Relaxed surfaces of BiNb3O9 (Pc)

Miller indices refer to the conventional cell with roughly a = 12.4 Å, b = 4.9 Å, c = 5.6 Å, beta = 103.5°. A slab's termination, or an adsorbate's site, needn't be the most stable one. Unless it was free, the lattice is the bulk crystal's, which may come from another functional.

A (011) slab (6 Bi, 18 Nb and 54 O atoms), relaxed in r2SCAN with the first 30 atoms held:
78
Lattice="7.4738 0 0 -1.8564 12.3075 0 0 0 25.8294" pbc="T T F"
Bi 0.353 6.753 10.886
O -1.532 11.535 10.953
O 6.301 1.815 11.094
Bi 3.933 6.73 11.063
O 3.829 2.85 11.534
O 2.287 5.316 11.501
O -0.563 8.823 11.823
O 2.583 9.89 12.034
Nb 2.142 3.547 12.156
Nb 5.834 3.54 12.207
O 4.372 0.437 12.398
O 0.11 4.052 12.423
O 1.335 1.63 12.481
O 4.977 5.158 12.683
O 3.556 7.432 13.014
Nb -0.761 9.333 13.648
O 4.938 9.682 13.594
O -0.126 11.183 13.585
Nb 2.911 9.323 13.72
O 5.532 2.544 13.829
O 6.769 0.234 13.911
O 2.514 3.851 13.928
O 1.211 8.526 14.04
Nb 1.067 0.545 14.119
O 6.35 7.29 14.079
Nb 4.765 0.539 14.162
Bi 4.574 6.263 14.559
O 2.69 11.044 14.625
Bi 0.68 6.239 14.736
O 3.048 1.324 14.767
O 6.54 3.886 7.666
Bi 5.114 7.96 7.732
O 2.62 3.747 7.919
O 4.418 5.895 8.304
O 3.253 8.935 8.288
O 5.815 10.046 8.324
Nb 0.952 3.707 8.591
Nb 4.936 4.092 8.557
O 0.334 1.553 8.705
O 4.561 2.175 8.943
O 0.765 5.417 9.191
O -1.001 7.755 9.422
O 0.786 9.97 9.755
O 3.09 11.63 9.802
Nb 2.641 9.714 9.882
Nb -1.214 9.837 10.061
O 2.532 0.692 10.247
O 5.593 4.365 10.257
Nb 4.324 1.013 10.381
Nb 0.563 1.078 10.432
O 1.288 3.051 10.373
O 2.129 7.78 10.485
O 4.502 9.108 10.574
O 6.537 4.862 15.146
O 0.592 2.321 15.219
O 3.531 8.303 15.659
Nb 2.618 3.016 15.804
O -0.591 9.469 15.779
Nb 6.404 3.127 15.902
O 4.362 3.437 16.142
O -0.633 12.203 16.139
O 5.584 1.044 16.182
O 1.847 4.745 16.35
O 0.272 6.967 16.829
O 2.158 2.086 17.433
Nb -0.289 8.991 17.449
O 6.908 3.516 17.537
Nb 3.496 8.491 17.464
O 3.851 10.565 17.481
Nb 5.52 0.032 17.751
Nb 1.591 0.256 17.832
O 1.691 8.908 17.915
O 3.163 6.706 18.007
O 5.453 8.409 18.031
Bi 1.31 5.646 18.109
O 3.782 0.199 18.348
O -0.242 10.681 18.334
O 7.269 0.518 18.54

A (001) slab (4 Bi, 12 Nb and 36 O atoms), relaxed in r2SCAN with the first 20 atoms held:
52
Lattice="4.9305 0 0 0 12.4467 0 0 0 26.3372" pbc="T T F"
O 1.947 5.071 11.245
O 4.629 11.035 11.361
Nb 1.184 3.104 11.451
O 2.904 7.531 11.818
Nb 3.663 9.258 11.952
O 0.534 1.37 12.083
Nb 1.204 12.067 12.136
O 2.157 10.199 12.701
O 2.651 3.052 12.9
Bi 1.351 6.379 12.895
O 0.255 4.196 13.076
O 2.682 0.22 13.41
O 4.708 9.014 13.442
O 2.983 5.628 13.997
O 0.302 11.592 14.114
Nb 3.747 3.662 14.203
O 2.026 8.088 14.57
Nb 1.267 9.816 14.704
O 4.396 1.927 14.835
Nb 3.727 0.177 14.888
Bi 1.796 3.848 6.71
O 2.59 2.077 7.372
O 0.018 3.363 7.532
O 2.603 11.358 7.88
O 2.683 4.489 8.458
O 0.081 10.124 8.579
O 1.797 7.266 8.681
Nb 3.783 2.506 8.803
O 4.429 0.782 9.103
Nb 3.624 11.445 9.246
Nb 1.218 8.891 9.389
Bi 3.246 5.968 9.851
O 2.815 9.635 10.026
O 2.304 2.447 10.16
O 4.674 3.583 10.284
O 2.232 12.095 10.618
O 0.225 8.306 10.781
O 2.719 10.83 15.423
O 2.133 3.466 15.499
O 2.162 0.895 15.993
O 4.525 4.511 16.04
Bi 3.321 7.049 16.016
O 0.194 9.69 16.179
Nb 1.188 4.09 16.848
O 4.573 12.283 16.852
O 1.965 5.766 17.133
O 2.857 8.671 17.37
Nb 1.246 0.613 17.483
Nb 3.675 10.34 17.554
O 1.106 2.497 18.017
O 2.287 11.762 18.233
O 4.627 10.27 18.969

A (100) slab (2 Bi, 6 Nb and 18 O atoms), relaxed in r2SCAN with the first 12 atoms held:
26
Lattice="4.9305 0 0 0 5.6167 0 0 0 25.7587" pbc="T T F"
O 2.682 0.085 11.353
O 2.248 2.894 11.353
Nb 3.727 1.526 11.688
Nb 1.204 4.334 11.688
O 0.302 0.562 12.547
O 4.629 3.37 12.547
O 2.773 1.709 13.631
O 2.157 4.518 13.631
Nb 1.267 0.788 14.404
Nb 3.663 3.596 14.404
O 0.222 2.2 14.94
O 4.708 5.009 14.94
O 0.078 0.682 7.363
O 4.853 3.491 7.363
O 2.486 0.583 8.127
Nb 3.819 1.887 8.126
O 2.444 3.392 8.127
Nb 1.112 4.696 8.126
O 4.382 1.886 9.936
O 0.549 4.694 9.936
O 2.081 0.345 16.022
O 2.85 3.154 16.022
Bi 3.469 1.029 17.534
Bi 1.462 3.837 17.534
O 1.874 1.996 18.419
O 3.057 4.805 18.419
